Relaxed structures: F-43m AlP(110) on Pnma NdScO3(100)

2 cells of AlP(110) on 1 of NdScO3(100), with [001] along [001]; the film is strained by +3.6% and +2.0% in the plane and −1.2% along its normal. The learned potential PET-MAD placed the film on the substrate, for up to three pairs of terminations. DFT then relaxed up to 6 Å on each side of the interface, with the rest of the substrate held and the rest of the film rigid, and the same atoms of each slab alone.

The interface (20 Al, 14 Nd, 42 O, 20 P and 14 Sc atoms), relaxed in r2SCAN+rVV10:
110
Lattice="5.5714 0 0 0 8.0038 0 0 0 51.2" pbc="T T F"
O 3.626 0.116 6.513
O 3.626 3.89 6.513
O 0.483 2.003 7.121
Nd 2.861 6.007 7.195
Sc 5.404 0.096 7.459
Sc 5.404 3.91 7.458
O 5.21 6.005 7.474
Nd 2.752 2.006 7.587
O 1.609 4.393 8.584
O 1.608 7.613 8.585
O 4.474 0.385 9.194
O 4.472 3.614 9.192
Nd 0.096 6.004 9.981
O 2.223 2.002 10.096
Sc 2.748 0.015 10.307
Sc 2.747 3.989 10.308
O 3.317 6.004 10.439
Nd 5.493 2.002 10.646
O 1.1 4.459 11.499
O 1.1 7.546 11.499
O 3.886 0.458 12.089
O 3.886 3.544 12.089
Nd 2.701 6.003 12.916
O 0.606 2.001 13.011
Sc 0 0 13.243
Sc 0 4.002 13.243
O 4.965 6.003 13.476
Nd 2.87 2.001 13.571
O 1.685 4.459 14.397
O 1.685 7.546 14.397
O 4.471 0.458 14.987
O 4.471 3.544 14.987
Nd 0.084 6.003 15.813
O 2.179 2.001 15.909
Sc 2.786 0 16.141
Sc 2.786 4.002 16.141
O 3.392 6.003 16.373
Nd 5.487 2.001 16.469
O 1.1 4.459 17.295
O 1.1 7.546 17.295
O 3.886 0.458 17.885
O 3.886 3.544 17.885
Nd 2.701 6.003 18.711
O 0.606 2.001 18.807
Sc 0 0 19.039
Sc 0 4.002 19.039
O 4.965 6.003 19.271
Nd 2.87 2.001 19.367
O 1.685 4.459 20.193
O 1.685 7.546 20.193
O 4.47 0.464 20.752
O 4.47 3.538 20.752
Nd 0.073 6.003 21.743
O 2.247 2.001 21.773
Sc 2.808 4.021 21.874
Sc 2.808 7.984 21.874
O 3.322 6.002 22.095
Nd 5.509 2.001 22.213
O 1.151 4.317 23.072
O 1.151 7.688 23.072
O 3.913 0.367 23.638
O 3.912 3.634 23.639
O 5.142 6.002 24.364
O 0.388 2 24.513
Nd 2.791 6.001 24.466
Nd 2.647 2 24.719
Sc 0.024 4.072 24.788
Sc 0.024 7.933 24.788
O 1.82 4.171 25.798
O 1.82 7.831 25.798
P 3.915 1.997 27.283
P 4.012 5.999 27.303
Al 2.594 4.077 27.404
Al 2.594 7.923 27.404
Al 5.316 1.997 29.202
P 1.095 3.996 29.229
Al 5.331 5.999 29.239
P 1.096 8.001 29.229
Al 2.536 -0.001 31.134
P 3.899 1.996 31.122
Al 2.536 3.993 31.134
P 3.889 5.998 31.135
Al 5.319 1.996 33.038
P 1.108 3.997 33.038
Al 5.319 5.998 33.038
P 1.108 7.999 33.038
P 3.893 1.996 34.947
Al 2.533 3.997 34.947
P 3.893 5.998 34.947
Al 2.533 7.999 34.947
Al 5.319 1.996 36.856
P 1.108 3.997 36.856
Al 5.319 5.998 36.856
P 1.108 7.999 36.856
P 3.893 1.996 38.765
Al 2.533 3.997 38.764
P 3.893 5.998 38.765
Al 2.533 7.999 38.764
Al 5.331 1.998 40.652
P 1.131 3.999 40.684
Al 5.331 6 40.652
P 1.131 8.001 40.684
P 3.892 1.995 42.58
Al 2.538 3.996 42.646
P 3.892 5.997 42.58
Al 2.538 7.998 42.646
Al 0.151 1.998 44.043
Al 0.151 6 44.043
P 1.229 3.997 44.618
P 1.229 7.999 44.618

The strained slab of F-43m AlP(110) alone (20 Al and 20 P atoms), relaxed in r2SCAN+rVV10:
40
Lattice="5.5714 0 0 0 8.0038 0 0 0 30.72" pbc="T T F"
P 3.985 1.998 6.647
P 3.985 6 6.648
Al 2.91 4 7.22
Al 2.911 8.001 7.221
Al 5.301 1.995 8.611
Al 5.302 5.996 8.612
P 1.08 3.996 8.681
P 1.08 7.997 8.682
P 3.894 1.989 10.575
Al 2.524 3.991 10.606
P 3.895 5.992 10.576
Al 2.524 7.992 10.607
Al 5.297 1.985 12.494
P 1.086 3.985 12.494
Al 5.297 5.987 12.494
P 1.086 7.987 12.494
P 3.872 1.984 14.403
Al 2.512 3.986 14.403
P 3.872 5.986 14.403
Al 2.512 7.987 14.403
Al 5.297 1.985 16.312
P 1.086 3.985 16.312
Al 5.297 5.987 16.312
P 1.086 7.987 16.312
P 3.872 1.984 18.221
Al 2.512 3.986 18.221
P 3.872 5.986 18.221
Al 2.512 7.987 18.221
Al 5.309 1.986 20.108
P 1.109 3.987 20.14
Al 5.309 5.988 20.108
P 1.109 7.989 20.14
P 3.87 1.984 22.036
P 3.87 5.986 22.036
Al 2.516 3.984 22.102
Al 2.516 7.986 22.102
Al 0.129 1.987 23.5
Al 0.129 5.989 23.5
P 1.207 3.985 24.073
P 1.207 7.987 24.073
